Relaxed point defects in CuLa3SiS7 (P63)

Each is one defect in a periodic cell, named by the atoms that it adds and removes. Nearby atoms may have rearranged, and its site needn't be the most stable one. Unless it was free, the lattice is the bulk crystal's, which may come from another functional.

S in place of one La atom (Cu4La11S29Si4, charge -2, atomic moments summing to 0.7 μB), loosely relaxed in r2SCAN+rVV10:
48
Lattice="10.3086 0 0 5.1543 8.9275 0 0 0 11.6408" pbc="T T T"
S 4.806 1.051 1.4
S 6.973 3.662 1.389
S 3.599 4.262 1.416
S 10.313 6.112 1.446
Si 5.13 3.003 2.183
S 8.182 0.66 2.697
La 12.971 6.852 2.712
La 8.191 7.859 2.692
S 5.562 6.713 2.82
Cu 10.319 0.033 2.861
S 1.759 1.417 2.851
S 8.725 3.362 3.701
S 5.1 3.002 4.293
S 10.635 7.908 4.331
S 11.939 4.718 4.406
S 8.487 5.246 4.489
Si 10.483 5.967 5.177
La 7.363 1.257 5.476
La 2.498 2.058 5.576
La 5.641 5.734 5.637
S 13.755 7.528 5.724
S 7.32 8.078 5.714
Cu 5.221 8.891 5.824
S 10.033 2.157 5.944
S 4.894 1.039 7.163
S 7.011 3.708 7.246
S 3.619 4.215 7.285
S 10.343 5.969 7.271
Si 5.171 2.962 8.048
La 12.996 6.886 8.549
La 8.216 7.831 8.542
S 8.192 0.766 8.614
S 5.561 6.736 8.619
Cu 0.021 0.028 8.697
S 1.783 1.452 8.665
La 9.765 3.159 8.669
S 5.149 2.947 10.143
S 10.645 7.936 10.102
S 11.838 4.74 10.223
S 8.477 5.302 10.186
Si 10.316 6.019 11.016
La 7.281 1.105 11.494
S 9.874 2.174 11.455
La 5.726 5.727 11.472
S 13.757 7.435 11.49
S 7.254 8.165 11.518
Cu 15.447 8.912 11.536
La 2.349 2.112 11.581

S in place of one Cu atom (Cu3La12S29Si4, charge +3), loosely relaxed in r2SCAN+rVV10:
48
Lattice="10.3086 0 0 5.1543 8.9275 0 0 0 11.6408" pbc="T T T"
S 5.156 8.925 0.631
S 4.798 1.025 1.404
S 7.028 3.639 1.42
S 3.648 4.266 1.447
S 10.303 5.948 1.476
Si 5.161 2.972 2.245
S 8.158 0.773 2.771
S 1.737 1.476 2.79
La 9.747 3.214 2.838
S 5.561 6.697 2.785
La 12.956 6.838 2.826
La 8.231 7.799 2.819
Cu 10.295 0.008 2.991
S 5.162 2.964 4.329
S 11.842 4.697 4.404
S 8.455 5.256 4.381
S 10.633 7.911 4.37
Si 10.307 5.958 5.174
La 7.247 1.13 5.622
La 2.507 2.08 5.64
La 5.718 5.717 5.639
S 9.924 2.197 5.69
S 13.759 7.485 5.69
S 7.283 8.156 5.683
Cu 5.178 8.921 5.753
S 4.839 1.017 7.24
S 7.014 3.684 7.244
S 3.612 4.233 7.268
S 10.306 5.961 7.274
Si 5.158 2.977 7.994
La 9.775 3.193 8.448
La 12.97 6.865 8.441
La 8.191 7.781 8.439
Cu 10.295 0.011 8.608
S 8.187 0.786 8.628
S 1.723 1.439 8.643
S 5.528 6.729 8.645
S 5.162 2.981 10.116
S 11.852 4.717 10.231
S 8.468 5.235 10.206
S 10.607 7.9 10.206
Si 10.305 5.953 11.026
La 7.111 1.188 11.377
La 2.626 2.183 11.396
La 5.75 5.575 11.407
S 9.979 1.997 11.548
S 13.902 7.641 11.546
S 7.085 8.22 11.543

S in place of one Cu atom (Cu3La12S29Si4, charge +1), loosely relaxed in r2SCAN+rVV10:
48
Lattice="10.3086 0 0 5.1543 8.9275 0 0 0 11.6408" pbc="T T T"
S 7.027 3.658 1.425
S 4.824 1.044 1.459
S 3.657 4.262 1.459
S 10.309 5.946 1.469
Si 5.175 2.996 2.267
Cu 10.306 0.016 2.704
S 8.179 0.769 2.776
S 1.718 1.477 2.774
La 9.743 3.184 2.833
S 5.561 6.732 2.772
La 12.98 6.865 2.809
La 8.211 7.82 2.778
S 5.174 2.985 4.356
S 11.842 4.7 4.401
S 8.453 5.264 4.376
S 10.63 7.91 4.37
Si 10.306 5.959 5.177
La 7.26 1.113 5.634
La 2.49 2.071 5.638
La 5.718 5.749 5.644
S 9.921 2.196 5.725
S 13.76 7.487 5.737
S 7.273 8.165 5.724
Cu 5.171 8.924 5.791
S 4.836 1.028 7.258
S 7.005 3.683 7.255
S 3.617 4.23 7.275
S 10.304 5.953 7.277
Si 5.155 2.982 8.041
La 9.754 3.173 8.509
La 12.979 6.841 8.531
La 8.193 7.797 8.532
S 8.175 0.77 8.648
S 1.72 1.444 8.665
S 5.536 6.713 8.683
Cu 10.292 0.001 8.877
S 5.162 3.004 10.157
S 11.834 4.676 10.226
S 8.468 5.198 10.203
S 10.62 7.875 10.171
Si 10.301 5.938 11.014
La 7.124 1.132 11.423
La 2.595 2.116 11.461
S 9.885 2.206 11.531
La 5.769 5.702 11.476
S 13.606 7.453 11.541
S 7.499 8.136 11.525
S 10.274 0.047 11.561

S in place of one Cu atom (Cu3La12S29Si4, charge +2, atomic moments summing to 0.8 μB), loosely relaxed in r2SCAN+rVV10:
48
Lattice="10.3086 0 0 5.1543 8.9275 0 0 0 11.6408" pbc="T T T"
S 10.232 0.037 0.1
S 7.034 3.659 1.432
S 4.818 1.053 1.459
S 3.661 4.273 1.452
S 10.312 5.934 1.475
Si 5.174 3.005 2.266
Cu 10.276 0.018 2.666
S 5.562 6.737 2.745
S 8.155 0.771 2.756
S 1.712 1.477 2.756
La 9.736 3.205 2.834
La 12.962 6.844 2.812
La 8.231 7.81 2.768
S 5.175 2.989 4.355
S 11.838 4.699 4.411
S 8.453 5.267 4.384
S 10.633 7.913 4.375
Si 10.305 5.961 5.185
La 7.248 1.121 5.636
La 2.501 2.074 5.634
La 5.721 5.737 5.639
S 9.921 2.189 5.703
S 13.765 7.491 5.717
S 7.274 8.164 5.709
Cu 5.178 8.918 5.748
S 4.832 1.027 7.26
S 7.008 3.685 7.259
S 3.613 4.234 7.274
S 10.305 5.955 7.284
Si 5.153 2.984 8.033
La 9.772 3.184 8.475
La 12.965 6.839 8.499
La 8.209 7.778 8.519
S 8.183 0.776 8.661
S 1.723 1.431 8.69
S 5.529 6.713 8.704
Cu 15.449 8.924 8.956
S 5.151 3.013 10.15
S 11.852 4.685 10.242
S 8.48 5.17 10.203
S 10.622 7.867 10.187
Si 10.302 5.927 11.021
La 7.091 1.165 11.409
La 2.602 2.129 11.46
S 9.88 2.166 11.5
La 5.795 5.68 11.471
S 13.647 7.513 11.515
S 7.505 8.128 11.5

S in place of one Si atom (Cu4La12S29Si3, charge +1, atomic moments summing to 0.7 μB), loosely relaxed in r2SCAN+rVV10:
48
Lattice="10.3086 0 0 5.1543 8.9275 0 0 0 11.6408" pbc="T T T"
S 4.832 1.028 1.448
S 10.3 5.95 1.428
S 7.004 3.68 1.469
S 3.608 4.233 1.492
Si 5.15 2.979 2.266
La 9.737 3.146 2.703
La 13.008 6.869 2.693
La 8.18 7.833 2.688
S 8.184 0.76 2.812
S 1.711 1.459 2.833
S 5.56 6.721 2.836
Cu 10.301 0.003 2.908
S 11.845 4.678 4.345
S 8.435 5.237 4.319
S 10.653 7.971 4.277
S 5.15 2.979 4.366
S 10.302 5.952 5.167
La 7.286 1.139 5.661
La 2.491 2.032 5.685
S 9.93 2.205 5.727
La 5.677 5.751 5.687
S 13.733 7.485 5.725
S 7.289 8.134 5.72
Cu 5.174 8.915 5.792
S 4.843 1.02 7.257
S 7.001 3.681 7.266
S 3.611 4.221 7.292
S 10.302 5.922 7.251
Si 5.155 2.972 8.075
S 8.182 0.754 8.637
S 1.708 1.447 8.65
La 9.72 3.14 8.584
La 13.017 6.846 8.569
La 8.181 7.838 8.565
S 5.55 6.719 8.655
Cu 15.45 8.926 8.712
S 8.461 5.258 10.137
S 10.632 7.884 10.124
S 5.159 2.97 10.176
S 11.827 4.694 10.16
Si 10.303 5.948 10.967
La 7.247 1.109 11.462
La 2.482 2.093 11.477
S 9.907 2.197 11.54
La 5.73 5.733 11.487
S 13.759 7.473 11.537
S 7.278 8.17 11.529
Cu 5.167 8.922 11.613

La in place of one S atom (Cu4La13S27Si4, charge +1, atomic moments summing to 1.1 μB), relaxed in r2SCAN+rVV10:
48
Lattice="10.3086 0 0 5.1543 8.9275 0 0 0 11.6408" pbc="T T T"
S 4.933 1.045 1.4
S 3.616 4.225 1.394
S 10.305 5.95 1.461
S 7.058 3.708 1.551
Si 5.127 2.99 2.219
La 10.238 3.167 2.605
La 13.05 6.944 2.707
La 8.355 7.835 2.744
S 8.395 0.842 2.801
S 1.922 1.353 2.853
S 5.661 6.624 2.937
Cu 5.302 8.872 2.96
S 5.073 3.002 4.339
La 7.716 4.466 4.347
S 10.742 7.936 4.283
S 12.194 4.754 4.393
Si 10.385 5.864 4.937
La 7.186 1.175 5.62
S 9.896 2.392 5.619
Cu 10.286 0.116 5.747
La 2.482 2.038 5.682
S 7.19 8.037 5.713
S 13.611 7.699 5.807
La 5.175 5.83 5.873
S 10.26 5.957 7.117
S 6.939 3.807 7.196
S 4.82 1.043 7.273
S 3.458 4.16 7.477
Si 5.127 2.99 8.079
La 9.801 3.247 8.51
La 8.165 7.719 8.495
S 8.17 0.873 8.634
S 1.697 1.399 8.581
La 12.85 6.942 8.609
Cu 10.248 0.025 8.691
S 5.439 6.74 8.696
S 5.299 2.989 10.167
S 11.833 4.739 10.21
S 8.44 5.217 10.178
S 10.562 7.93 10.196
Si 10.275 5.96 10.984
La 2.598 2.026 11.352
La 7.381 1.17 11.479
S 10.047 2.199 11.495
La 5.728 5.756 11.495
S 13.767 7.512 11.554
S 7.31 8.137 11.56
Cu 5.215 8.915 11.625

La in place of one S atom (Cu4La13S27Si4, charge +3), loosely relaxed in r2SCAN+rVV10:
48
Lattice="10.3086 0 0 5.1543 8.9275 0 0 0 11.6408" pbc="T T T"
S 5.008 1.143 1.427
S 3.699 4.264 1.402
S 10.342 5.924 1.444
S 7.183 3.855 1.699
Si 5.245 3.091 2.25
La 8.391 7.958 2.463
La 10.131 3.159 2.645
La 13.069 6.961 2.597
S 8.394 0.832 2.824
S 1.913 1.405 2.83
S 5.706 6.668 2.948
Cu 5.319 8.888 2.977
S 10.697 7.86 4.218
S 5.221 3.082 4.375
S 12.36 4.72 4.42
La 7.748 5.081 4.837
Si 10.59 5.804 4.867
La 7.195 1.202 5.597
S 9.918 2.303 5.609
Cu 10.268 0 5.75
La 2.503 1.923 5.681
S 7.132 7.83 5.688
La 4.833 5.677 5.828
S 13.506 7.704 5.861
S 10.003 5.804 6.947
S 6.891 3.806 7.236
S 4.838 0.968 7.257
S 3.365 4.028 7.545
Si 5.092 2.916 8.095
La 9.822 3.189 8.518
La 8.11 7.662 8.509
S 8.162 0.889 8.638
S 1.671 1.312 8.55
S 5.359 6.671 8.653
La 12.813 6.988 8.682
Cu 15.367 8.891 8.679
S 5.316 2.965 10.174
S 11.835 4.737 10.176
S 8.439 5.176 10.165
S 10.522 7.92 10.205
Si 10.268 5.937 10.967
La 2.635 2.091 11.323
La 7.426 1.249 11.479
S 10.087 2.244 11.538
La 5.744 5.76 11.463
S 13.792 7.569 11.527
S 7.314 8.174 11.471
Cu 0.086 0.037 11.612

La in place of one S atom (Cu4La13S27Si4, charge +5), loosely relaxed in r2SCAN+rVV10:
48
Lattice="10.3086 0 0 5.1543 8.9275 0 0 0 11.6408" pbc="T T T"
S 4.854 1.054 1.413
S 3.601 4.206 1.399
S 10.122 5.885 1.525
S 7.039 3.737 1.599
Si 5.13 2.999 2.232
La 9.818 2.977 2.356
La 12.936 6.816 2.451
La 8.135 7.945 2.5
S 8.196 0.7 2.804
S 1.717 1.43 2.832
S 5.521 6.667 2.872
Cu 5.151 8.867 2.959
S 5.069 3.004 4.347
S 10.523 7.823 4.315
S 11.82 4.721 4.405
La 8.868 5.134 5.247
Si 11.608 6.506 5.512
La 7.119 1.236 5.556
La 2.541 2.035 5.649
S 9.824 2.31 5.584
S 7.272 7.792 5.628
Cu 0.158 0.089 5.692
La 5.216 5.682 5.67
S 13.437 7.519 5.873
S 7.012 3.834 7.102
S 4.843 1.058 7.252
S 10.478 6.02 7.29
S 3.471 4.187 7.392
Si 5.119 3.014 8.042
S 1.691 1.397 8.49
Cu 15.405 8.924 8.544
S 8.146 0.807 8.551
La 9.774 3.127 8.638
S 5.486 6.722 8.569
La 8.161 7.79 8.586
La 12.967 6.877 8.833
S 5.274 3.023 10.116
S 8.404 5.214 10.11
S 11.781 4.692 10.317
S 10.549 7.89 10.276
Si 10.191 5.92 11.029
La 2.58 2.076 11.332
La 7.23 1.137 11.406
S 9.95 2.128 11.399
La 5.737 5.71 11.451
S 13.78 7.505 11.513
S 7.271 8.161 11.453
Cu 5.193 8.897 11.537

La in place of one S atom (Cu4La13S27Si4, charge -1, atomic moments summing to 0.9 μB), relaxed in r2SCAN+rVV10:
48
Lattice="10.3086 0 0 5.1543 8.9275 0 0 0 11.6408" pbc="T T T"
La 9.874 6.621 0.011
Si 11.639 4.662 0.996
S 4.847 0.945 1.422
S 7.048 3.63 1.393
S 3.764 4.228 1.484
Si 5.258 2.884 2.242
La 9.722 3.149 2.7
S 8.162 0.746 2.813
La 13.066 6.846 2.78
Cu 10.281 0.021 2.901
S 1.7 1.476 2.856
S 5.561 6.731 2.855
La 8.116 7.907 2.96
S 5.176 2.938 4.325
S 11.833 4.681 4.329
S 8.443 5.244 4.342
S 10.65 7.855 4.301
Si 10.299 5.917 5.13
La 7.245 1.128 5.636
La 2.413 2.135 5.656
S 9.88 2.238 5.748
La 5.67 5.748 5.674
Cu 10.275 0.03 5.818
S 13.724 7.493 5.765
S 7.223 8.173 5.765
S 4.75 1.095 7.122
S 6.952 3.675 7.217
S 10.303 5.942 7.241
S 3.562 4.28 7.277
Si 5.099 2.999 8.026
La 8.164 7.83 8.493
S 8.21 0.834 8.556
S 1.717 1.482 8.638
S 5.475 6.776 8.626
La 12.906 6.898 8.631
Cu 10.296 0.055 8.686
La 9.743 3.254 8.665
S 10.648 8.366 9.786
S 5.095 2.996 10.125
S 8.207 5.193 10.054
S 11.838 4.744 10.42
La 7.24 1.156 11.346
La 5.704 5.688 11.399
La 2.451 2.099 11.517
S 9.889 2.091 11.482
S 13.671 7.455 11.552
S 7.286 8.11 11.619
Cu 5.136 8.834 11.562

La in place of one S atom (Cu4La13S27Si4, charge -3), loosely relaxed in r2SCAN+rVV10:
48
Lattice="10.3086 0 0 5.1543 8.9275 0 0 0 11.6408" pbc="T T T"
S 4.877 0.974 1.363
S 3.653 4.222 1.432
S 10.414 6.049 1.414
S 7.025 3.635 1.481
Si 5.125 2.898 2.209
La 10.157 3.306 2.605
S 8.32 0.797 2.762
S 1.862 1.368 2.809
La 13.059 6.885 2.821
S 5.66 6.625 2.923
La 8.331 7.731 2.852
Cu 5.254 8.882 2.902
S 5.045 2.849 4.31
La 7.67 4.213 4.3
S 12.035 4.751 4.418
S 10.681 7.862 4.36
Si 10.049 5.778 4.993
La 2.406 2.166 5.628
S 9.808 2.451 5.598
La 7.164 1.07 5.666
S 13.715 7.592 5.744
Cu 10.223 0.21 5.758
S 7.161 8.295 5.761
La 5.573 5.948 5.87
S 10.378 6.017 7.215
S 4.777 1.085 7.27
S 7.001 3.769 7.275
S 3.587 4.256 7.372
Si 5.151 3.013 8.082
La 9.763 3.267 8.488
La 12.958 6.892 8.547
La 8.227 7.796 8.514
S 8.172 0.823 8.606
S 1.706 1.468 8.608
Cu 10.283 0.053 8.654
S 5.546 6.775 8.714
S 10.652 7.949 10.139
S 5.238 2.989 10.177
S 11.867 4.713 10.179
S 8.504 5.269 10.211
Si 10.369 6 10.966
La 7.342 1.082 11.487
La 2.49 2.063 11.467
S 9.955 2.188 11.458
La 5.775 5.768 11.543
S 13.794 7.458 11.554
S 7.321 8.155 11.555
Cu 5.203 8.91 11.588

La in place of one S atom (Cu4La13S27Si4, charge +2, atomic moments summing to 0.6 μB), loosely relaxed in r2SCAN+rVV10:
48
Lattice="10.3086 0 0 5.1543 8.9275 0 0 0 11.6408" pbc="T T T"
S 4.985 1.096 1.417
S 3.667 4.24 1.402
S 10.35 5.965 1.427
S 7.137 3.801 1.664
Si 5.197 3.04 2.247
La 10.202 3.193 2.623
La 13.082 6.982 2.629
La 8.387 7.868 2.646
S 8.419 0.867 2.835
S 1.927 1.382 2.836
S 5.674 6.648 2.942
Cu 5.323 8.885 2.975
S 10.775 8.012 4.233
S 5.14 3.038 4.371
S 12.248 4.789 4.397
La 7.79 4.714 4.673
Si 10.474 5.957 4.81
S 9.904 2.334 5.613
Cu 10.303 0.044 5.743
La 7.194 1.186 5.658
La 2.498 1.954 5.665
S 7.174 7.887 5.658
La 4.98 5.73 5.838
S 13.568 7.715 5.869
S 9.982 5.814 6.925
S 4.808 0.986 7.271
S 6.877 3.795 7.26
S 3.378 4.075 7.509
Si 5.075 2.937 8.1
La 9.823 3.208 8.513
La 8.113 7.662 8.474
S 8.164 0.884 8.65
S 1.677 1.331 8.562
S 5.384 6.694 8.679
La 12.835 6.964 8.657
Cu 15.376 8.912 8.697
S 5.287 2.967 10.183
S 11.833 4.736 10.176
S 8.441 5.184 10.166
S 10.531 7.926 10.157
Si 10.274 5.958 10.952
La 2.637 2.028 11.346
La 7.416 1.241 11.49
S 10.085 2.22 11.524
La 5.741 5.756 11.487
S 13.78 7.559 11.533
S 7.322 8.139 11.537
Cu 0.089 0.01 11.626

La in place of one S atom (Cu4La13S27Si4, charge +4, atomic moments summing to 0.5 μB), loosely relaxed in r2SCAN+rVV10:
48
Lattice="10.3086 0 0 5.1543 8.9275 0 0 0 11.6408" pbc="T T T"
S 4.852 1.054 1.394
S 3.609 4.213 1.403
S 10.153 5.885 1.503
S 7.033 3.724 1.576
Si 5.132 2.993 2.231
La 9.806 3.007 2.444
La 12.955 6.815 2.486
La 8.163 7.952 2.487
S 8.194 0.702 2.8
S 1.717 1.431 2.816
S 5.556 6.67 2.839
Cu 5.154 8.869 2.931
S 5.059 2.953 4.34
S 10.535 7.814 4.328
S 11.849 4.699 4.385
La 8.782 5.33 5.258
Si 11.586 6.444 5.528
La 7.134 1.222 5.576
S 9.832 2.285 5.603
La 5.238 5.634 5.646
S 7.243 7.839 5.637
Cu 0.07 0.041 5.695
La 2.5 2.026 5.653
S 13.479 7.507 5.806
S 6.995 3.799 7.143
S 4.828 1.05 7.247
S 10.506 6.013 7.321
S 3.466 4.181 7.382
Si 5.12 3.009 8.038
S 1.689 1.402 8.516
S 8.152 0.798 8.564
La 9.763 3.136 8.61
S 5.498 6.72 8.574
La 8.174 7.795 8.583
Cu 15.411 8.922 8.561
La 12.982 6.877 8.8
S 5.247 3.009 10.12
S 8.421 5.226 10.107
S 11.797 4.693 10.294
S 10.567 7.898 10.267
Si 10.218 5.926 11.018
La 2.551 2.092 11.348
La 7.242 1.142 11.415
S 9.942 2.156 11.429
La 5.737 5.711 11.443
S 7.269 8.168 11.445
S 13.778 7.501 11.513
Cu 5.187 8.91 11.54

La in place of one S atom (Cu4La13S27Si4, charge -2, atomic moments summing to 0.6 μB), loosely relaxed in r2SCAN+rVV10:
48
Lattice="10.3086 0 0 5.1543 8.9275 0 0 0 11.6408" pbc="T T T"
S 4.888 1 1.38
S 3.636 4.226 1.432
S 10.409 6.047 1.417
S 7.028 3.65 1.485
Si 5.127 2.931 2.215
La 10.2 3.279 2.58
S 8.341 0.821 2.763
S 1.88 1.356 2.83
La 13.066 6.917 2.791
La 8.338 7.76 2.828
S 5.662 6.626 2.923
Cu 5.263 8.881 2.902
S 5.063 2.905 4.326
La 7.729 4.231 4.278
S 10.702 7.886 4.348
S 12.087 4.755 4.411
Si 10.168 5.793 4.974
S 9.851 2.416 5.603
La 7.166 1.099 5.665
La 2.431 2.118 5.654
S 13.683 7.622 5.742
Cu 10.255 0.166 5.756
S 7.187 8.197 5.76
La 5.428 5.896 5.866
S 6.974 3.776 7.248
S 10.291 5.99 7.184
S 4.788 1.086 7.292
S 3.537 4.232 7.408
Si 5.14 3.021 8.094
La 9.77 3.252 8.506
La 12.916 6.905 8.546
La 8.197 7.796 8.531
S 8.168 0.832 8.611
S 1.694 1.455 8.605
Cu 10.268 0.04 8.668
S 5.508 6.762 8.71
S 10.628 7.95 10.145
S 5.257 3.004 10.184
S 11.859 4.723 10.182
S 8.49 5.263 10.209
Si 10.35 5.997 10.967
La 2.515 2.059 11.445
La 7.347 1.093 11.492
S 9.971 2.193 11.456
La 5.76 5.773 11.538
S 13.785 7.471 11.548
S 7.318 8.155 11.553
Cu 5.205 8.912 11.592

La in place of one Cu atom (Cu3La13S28Si4, charge +2), loosely relaxed in r2SCAN+rVV10:
48
Lattice="10.3086 0 0 5.1543 8.9275 0 0 0 11.6408" pbc="T T T"
La 5.166 8.919 0.783
S 4.805 1.044 1.388
S 7.005 3.646 1.399
S 3.643 4.244 1.434
S 10.312 5.946 1.404
Si 5.157 2.973 2.237
La 9.737 3.282 2.74
La 12.908 6.786 2.741
La 8.3 7.765 2.723
S 8.226 0.744 2.75
S 1.688 1.43 2.772
S 5.546 6.766 2.778
Cu 10.303 0.013 3.583
S 5.167 2.968 4.323
S 8.448 5.27 4.349
S 10.648 7.901 4.337
S 11.828 4.683 4.378
Si 10.303 5.955 5.164
La 7.268 1.123 5.609
La 2.493 2.068 5.623
La 5.707 5.736 5.636
S 9.927 2.192 5.707
S 13.756 7.491 5.714
S 7.273 8.156 5.699
Cu 5.175 8.921 6.028
S 4.841 1.015 7.203
S 7.01 3.678 7.216
S 3.61 4.226 7.241
S 10.298 5.957 7.249
Si 5.155 2.971 7.964
La 9.746 3.203 8.527
La 12.96 6.839 8.514
La 8.214 7.798 8.505
S 8.19 0.774 8.638
S 1.716 1.435 8.646
Cu 10.294 0.006 8.707
S 5.537 6.728 8.653
S 5.159 2.965 10.087
S 11.814 4.689 10.105
S 8.448 5.27 10.11
S 10.641 7.897 10.105
Si 10.301 5.953 10.933
La 7.121 1.155 11.337
La 2.588 2.191 11.343
La 5.744 5.587 11.343
S 9.852 2.476 11.522
S 13.552 7.275 11.509
S 7.554 8.097 11.507

Cu in place of one S atom (Cu5La12S27Si4, charge +1), loosely relaxed in r2SCAN+rVV10:
48
Lattice="10.3086 0 0 5.1543 8.9275 0 0 0 11.6408" pbc="T T T"
S 4.854 1.051 1.439
S 3.638 4.24 1.449
S 7.035 3.715 1.505
S 10.248 5.961 1.491
Si 5.168 3.003 2.256
La 12.965 6.863 2.727
La 8.191 7.862 2.711
S 8.194 0.787 2.834
S 1.713 1.444 2.812
La 9.798 3.197 2.753
S 5.569 6.719 2.854
Cu 15.449 8.927 2.9
S 10.57 7.789 4.348
S 5.145 2.985 4.36
S 11.926 4.667 4.356
Si 10.258 5.805 5.122
La 7.218 1.086 5.621
La 2.49 2.078 5.646
Cu 8.636 4.264 5.593
S 9.882 2.262 5.713
La 5.59 5.773 5.656
S 13.706 7.513 5.745
S 7.263 8.122 5.681
Cu 10.307 0.001 5.78
S 4.846 1.043 7.241
S 7.065 3.77 7.223
S 3.612 4.231 7.303
S 10.329 5.897 7.269
Si 5.161 2.989 8.039
La 8.2 7.762 8.533
S 8.186 0.799 8.628
S 1.73 1.428 8.623
S 5.528 6.732 8.646
La 12.961 6.875 8.6
Cu 10.292 0.012 8.698
La 9.796 3.182 8.661
S 5.25 3.003 10.13
S 8.449 5.246 10.196
S 10.607 7.905 10.191
S 11.848 4.723 10.264
Si 10.281 5.96 11.019
La 7.289 1.135 11.479
La 2.52 2.082 11.453
La 5.728 5.758 11.495
S 7.29 8.171 11.529
Cu 0.029 0.003 11.626
S 9.951 2.211 11.58
S 13.758 7.5 11.557

Cu in place of one S atom (Cu5La12S27Si4, charge +3), loosely relaxed in r2SCAN+rVV10:
48
Lattice="10.3086 0 0 5.1543 8.9275 0 0 0 11.6408" pbc="T T T"
S 4.826 1.038 1.439
S 3.622 4.228 1.406
S 7.016 3.709 1.527
S 10.176 5.947 1.498
Si 5.135 2.994 2.237
La 12.981 6.858 2.51
La 9.757 3.143 2.651
La 8.14 7.886 2.666
S 8.204 0.756 2.801
S 1.704 1.469 2.806
S 5.531 6.702 2.857
Cu 5.146 8.914 2.909
S 10.626 7.992 4.247
S 5.075 2.998 4.347
S 11.903 4.729 4.324
Si 11.402 6.444 5.409
La 7.13 1.212 5.568
S 9.851 2.211 5.558
La 2.492 2.046 5.657
La 5.483 5.694 5.674
S 7.182 8.047 5.66
S 13.417 7.39 5.811
Cu 15.426 8.91 5.798
Cu 9.262 4.232 6.175
S 10.25 5.97 7.128
S 4.818 1.02 7.247
S 7.012 3.744 7.191
S 3.552 4.193 7.346
Si 5.14 2.967 8.064
La 8.146 7.799 8.543
S 8.148 0.75 8.586
S 1.679 1.416 8.587
S 5.486 6.702 8.588
Cu 15.41 8.9 8.619
La 12.934 6.83 8.747
La 9.733 3.074 8.813
S 8.414 5.254 10.134
S 5.231 2.977 10.151
S 10.565 7.9 10.199
S 11.779 4.694 10.299
Si 10.218 5.96 11.024
La 2.529 2.066 11.43
La 7.234 1.112 11.472
La 5.742 5.722 11.465
S 13.774 7.49 11.488
S 7.281 8.155 11.516
S 9.921 2.163 11.575
Cu 5.19 8.906 11.593

Cu in place of one S atom (Cu5La12S27Si4, charge -1), loosely relaxed in r2SCAN+rVV10:
48
Lattice="10.3086 0 0 5.1543 8.9275 0 0 0 11.6408" pbc="T T T"
S 4.835 1.033 1.434
S 6.993 3.697 1.492
S 3.622 4.242 1.454
S 10.257 5.987 1.491
Si 5.137 2.982 2.26
S 8.195 0.761 2.774
S 1.707 1.434 2.833
La 9.745 3.243 2.836
S 5.582 6.709 2.823
La 12.973 6.852 2.796
La 8.206 7.857 2.773
Cu 15.451 8.916 2.886
S 5.04 2.903 4.354
S 12.038 4.677 4.402
S 10.578 7.762 4.379
Cu 8.444 4.185 5.122
Si 10.256 5.728 5.135
La 7.257 1.268 5.532
La 5.631 5.687 5.622
La 2.495 2.079 5.682
S 13.74 7.549 5.728
S 7.275 8.105 5.696
Cu 0.024 0.031 5.787
S 9.958 2.306 5.769
S 7.043 3.746 7.247
S 4.882 1.05 7.259
S 3.622 4.23 7.35
S 10.364 5.94 7.291
Si 5.189 2.99 8.087
La 8.216 7.777 8.527
La 9.795 3.201 8.613
S 5.542 6.735 8.644
La 12.967 6.902 8.556
Cu 10.302 0.016 8.714
S 8.201 0.814 8.652
S 1.744 1.427 8.658
S 5.194 2.976 10.191
S 8.455 5.249 10.201
S 10.613 7.911 10.194
S 11.852 4.733 10.257
Si 10.289 5.966 11.021
La 7.294 1.141 11.491
La 2.483 2.085 11.492
La 5.719 5.753 11.503
S 7.284 8.168 11.548
Cu 0.02 0.009 11.628
S 9.937 2.224 11.59
S 13.759 7.492 11.561

Cu in place of one S atom (Cu5La12S27Si4, charge -3), loosely relaxed in r2SCAN+rVV10:
48
Lattice="10.3086 0 0 5.1543 8.9275 0 0 0 11.6408" pbc="T T T"
S 4.771 1.022 1.417
S 6.995 3.647 1.442
S 3.644 4.241 1.459
Cu 10.167 5.792 1.638
Si 5.15 2.947 2.23
La 12.874 6.784 2.638
S 8.115 0.694 2.756
S 1.667 1.429 2.834
S 5.512 6.692 2.794
La 8.173 7.787 2.799
Cu 15.403 8.896 2.838
La 9.668 3.162 2.859
S 5.154 2.936 4.331
S 10.629 7.865 4.305
S 11.816 4.666 4.407
S 8.372 5.217 4.483
Si 10.262 5.928 5.131
La 7.272 1.093 5.618
La 5.719 5.736 5.643
La 2.429 2.104 5.662
S 13.749 7.455 5.674
S 7.276 8.171 5.723
S 9.901 2.195 5.776
Cu 5.156 8.911 5.783
S 4.817 1.049 7.202
S 10.297 5.981 7.237
S 7.001 3.674 7.275
S 3.642 4.234 7.265
Si 5.159 2.969 8.068
La 13.029 6.858 8.519
S 8.234 0.774 8.593
S 1.74 1.478 8.648
S 5.597 6.729 8.614
La 8.237 7.819 8.583
Cu 0.038 0.018 8.671
La 9.743 3.24 8.653
S 10.732 8.014 9.955
S 11.905 4.715 10.094
S 5.156 2.957 10.162
S 8.6 5.36 10.298
Si 10.54 6.14 11.101
La 7.248 1.038 11.485
La 2.395 2.161 11.524
S 9.856 2.215 11.542
La 5.828 5.759 11.485
S 13.799 7.434 11.475
S 7.288 8.221 11.535
Cu 10.316 0.018 11.554
